Relaxed structures: Fm-3m LiI(100) on P42/mnm GeO2(100)

2 cells of LiI(100) on 3 of GeO2(100), with [011] along [010]; the film is strained by +4.2% and +2.2% in the plane and −1.8% along its normal. The learned potential PET-MAD placed the film on the substrate, for up to three pairs of terminations. DFT then relaxed up to 6 Å on each side of the interface, with the rest of the substrate held and the rest of the film rigid, and the same atoms of each slab alone.

The interface (24 Ge, 14 I, 14 Li and 48 O atoms), relaxed in r2SCAN+rVV10:
100
Lattice="0 4.3996 0 -8.6258 0 0 0 0 50.4" pbc="T T F"
O -5.751 1.603 6.606
O -2.876 1.603 6.606
O -0.001 1.603 6.606
Ge -7.189 2.125 7.578
Ge -4.314 2.125 7.578
Ge -1.438 2.125 7.578
O -5.75 3.203 8.348
O -2.875 3.203 8.348
O 0 3.203 8.348
O -7.188 0.923 8.962
O -4.313 0.923 8.962
O -1.438 0.923 8.962
Ge -5.75 0.002 9.776
Ge -2.875 0.002 9.776
Ge 0 0.002 9.776
O -7.188 3.545 10.621
O -4.312 3.545 10.621
O -1.437 3.545 10.621
O -5.751 1.345 11.128
O -2.875 1.345 11.128
O 0 1.345 11.128
Ge -7.188 2.2 11.979
Ge -4.313 2.2 11.979
Ge -1.438 2.2 11.979
O -5.751 3.055 12.835
O -2.875 3.055 12.835
O 0 3.055 12.835
O -7.188 0.856 13.323
O -4.313 0.856 13.323
O -1.438 0.856 13.323
Ge -5.751 0 14.179
Ge -2.875 0 14.179
Ge 0 0 14.179
O -7.188 3.544 15.035
O -4.313 3.544 15.035
O -1.438 3.544 15.035
O -5.751 1.344 15.523
O -2.875 1.344 15.523
O 0 1.344 15.523
Ge -7.188 2.2 16.379
Ge -4.313 2.2 16.379
Ge -1.438 2.2 16.379
O -5.751 3.055 17.234
O -2.875 3.055 17.234
O 0 3.055 17.234
O -7.188 0.856 17.723
O -4.313 0.856 17.723
O -1.438 0.856 17.723
Ge -5.751 0 18.578
Ge -2.875 0 18.578
Ge 0 0 18.578
O -7.19 3.527 19.398
O -4.302 3.534 19.422
O -1.448 3.535 19.422
O -5.737 1.329 19.933
O -0.021 1.334 19.931
O -2.877 1.342 19.967
Ge -7.194 2.192 20.728
Ge -4.296 2.212 20.803
Ge -1.458 2.214 20.808
O -5.757 3.122 21.519
O -0.002 3.126 21.533
O -2.878 3.141 21.664
O -7.189 1.009 22.162
O -4.324 0.986 22.24
O -1.427 0.99 22.245
Ge -8.61 4.322 22.903
Ge -5.771 4.324 22.874
Ge -2.877 4.363 23.133
O -7.179 3.681 23.792
O -4.427 3.668 23.899
O -1.338 3.67 23.925
I -2.942 1.394 25.748
Li -5.126 3.357 25.775
Li -0.806 3.448 25.847
I -7.344 1.439 26.127
I -5.095 3.562 28.838
Li -7.374 1.334 28.896
I -0.933 3.568 28.879
Li -3.046 1.333 28.98
I -7.341 1.37 31.808
I -3.028 1.37 31.808
Li -5.184 3.57 31.808
Li -0.872 3.57 31.808
Li -7.341 1.37 34.739
Li -3.028 1.37 34.739
I -5.184 3.57 34.739
I -0.872 3.57 34.739
I -7.341 1.37 37.669
I -3.028 1.37 37.669
Li -5.184 3.57 37.669
Li -0.872 3.57 37.669
I -5.185 3.567 40.536
I -0.872 3.567 40.536
Li -7.324 1.381 40.65
Li -3.011 1.381 40.65
Li -5.177 3.575 43.303
Li -0.865 3.575 43.303
I -7.335 1.367 43.539
I -3.022 1.367 43.539

The strained slab of Fm-3m LiI(100) alone (14 I and 14 Li atoms), relaxed in r2SCAN+rVV10:
28
Lattice="0 4.3996 0 -8.6258 0 0 0 0 30.72" pbc="T T F"
I -7.387 1.168 6.542
I -3.063 1.888 6.542
Li -5.607 3.296 6.861
Li -1.291 4.138 6.852
Li -7.427 1.428 9.472
Li -3.107 1.597 9.466
I -5.232 3.74 9.585
I -0.924 3.726 9.584
I -7.409 1.532 12.448
I -3.096 1.532 12.448
Li -5.252 3.732 12.448
Li -0.939 3.732 12.448
Li -7.409 1.532 15.378
Li -3.096 1.532 15.378
I -5.252 3.732 15.378
I -0.939 3.732 15.378
I -7.409 1.532 18.308
I -3.096 1.532 18.308
Li -5.252 3.732 18.308
Li -0.939 3.732 18.308
I -5.253 3.729 21.175
I -0.94 3.729 21.175
Li -7.391 1.543 21.289
Li -3.079 1.543 21.289
Li -5.245 3.737 23.943
Li -0.932 3.737 23.943
I -7.403 1.529 24.178
I -3.09 1.529 24.178
